Relaxed structures from a DFT study of the aqueous cleavage of the P-O bond of PO(OH)2-OSi(OH)3 (a cluster model of phosphosilicate glass) by H3PO4; 3 further explicit waters

They can include metastable forms and fragments. Learned potentials proposed many of the starting structures.

The reactants' complex (14 H, 14 O, 2 P and 1 Si atoms, singlet), relaxed in B3LYP-D4 in a continuum of water:
31
pbc="F F F"
O 2.362 -1.264 2.8
P 1.243 -0.981 1.704
O 1.778 -1.233 0.314
O 0.036 -1.768 2.128
O 0.969 0.579 1.837
Si -0.191 1.75 1.769
O -0.326 2.45 3.231
O 0.28 2.903 0.708
O -1.609 1.157 1.275
O -0.316 -1.219 -3.023
P -0.468 0.021 -2.066
O -1.496 -0.227 -0.995
O -0.829 1.181 -3.031
O 0.936 0.376 -1.477
O -0.909 3.402 -1.771
O 0.587 -3.105 -1.33
O -1.437 -2.495 0.232
H 1.3 -0.26 -0.758
H -0.867 -2.228 1.073
H -0.452 1.903 4.021
H 1.145 3.332 0.796
H -1.628 0.658 0.415
H 0.03 -2.025 -2.537
H 3.224 -0.852 2.62
H -0.899 2.098 -2.557
H -0.508 3.245 -0.884
H -1.815 3.7 -1.593
H 1.032 -3.941 -1.537
H 1.191 -2.585 -0.746
H -1.582 -1.609 -0.252
H -0.779 -2.965 -0.364

The products' complex (14 H, 14 O, 2 P and 1 Si atoms, singlet), relaxed in B3LYP-D4 in a continuum of water:
31
pbc="F F F"
O 0.93 2.375 -2.37
P 0.844 1.086 -1.518
O 0.896 -0.034 -2.594
O 1.815 0.974 -0.404
O -0.125 -2.244 0.527
Si 0.799 -1.747 1.779
O 2.178 -1.066 1.263
O -0.208 -0.705 2.573
O 1.157 -2.918 2.856
O -1.783 3.179 -0.196
P -1.563 1.756 0.136
O -0.804 1.622 1.496
O -0.664 0.994 -0.958
O -2.864 0.923 0.148
O 0.301 4.54 -1.246
O -2.733 -1.582 0.24
O 1.109 -2.521 -1.854
H 0.735 3.286 -1.899
H 0.31 -2.407 -0.349
H 2.029 -2.826 -1.777
H -0.031 -0.511 3.507
H 1.875 -3.542 2.668
H 0.929 4.818 -0.56
H -0.632 0.705 1.871
H 2.094 -0.315 0.615
H 1 -0.991 -2.282
H -2.797 -0.123 0.21
H -3.207 -1.929 1.012
H -1.788 -1.858 0.36
H -0.488 4.185 -0.761
H 0.686 -3.122 -2.49

An intermediate (14 H, 14 O, 2 P and 1 Si atoms, singlet), relaxed in B3LYP-D4 in a continuum of water:
31
pbc="F F F"
O 0.909 3.115 -1.426
P 1.316 1.721 -1.148
O 1.412 0.723 -2.238
O 1.85 1.367 0.202
O 1.183 -1.849 -1.482
Si 1.718 -2.203 0.025
O 0.478 -2.14 1.124
O 2.234 -3.742 -0.046
O 2.904 -1.184 0.48
O -1.792 2.48 1.387
P -1.403 1.022 1.068
O -0.085 0.638 1.859
O -0.98 0.999 -0.464
O -2.491 0.067 1.41
O -0.304 4.373 0.674
O -2.094 -2.297 0.56
O -1.459 -1.245 -1.718
H 0.177 4.031 -0.12
H 1.377 -0.937 -1.825
H -0.545 -1.608 -1.818
H 2.37 -4.238 0.776
H 2.685 -0.224 0.439
H -1.17 3.272 1.088
H 0.741 0.985 1.419
H 0.364 -1.289 1.595
H -1.197 0.15 -0.984
H -2.342 -1.393 0.992
H -1.128 -2.427 0.824
H -2.024 -2.049 -0.419
H -0.824 5.13 0.361
H -1.878 -1.251 -2.593

A reactant or product on its own (4 H, 7 O and 2 P atoms, singlet), relaxed in B3LYP-D4 in a continuum of water:
13
pbc="F F F"
O -0.578 -0.201 -2.831
P -0.527 -0.591 -1.422
O -1.916 -0.694 -0.712
O 0.151 -1.978 -1.102
O 0.312 0.488 -0.564
P 0.34 0.759 1.021
O -0.863 0.176 1.643
O 1.729 0.255 1.533
O 0.574 2.297 1.148
H -1.868 -0.53 0.266
H 1.006 -2.145 -1.539
H 1.813 -0.707 1.668
H -0.173 2.87 0.891
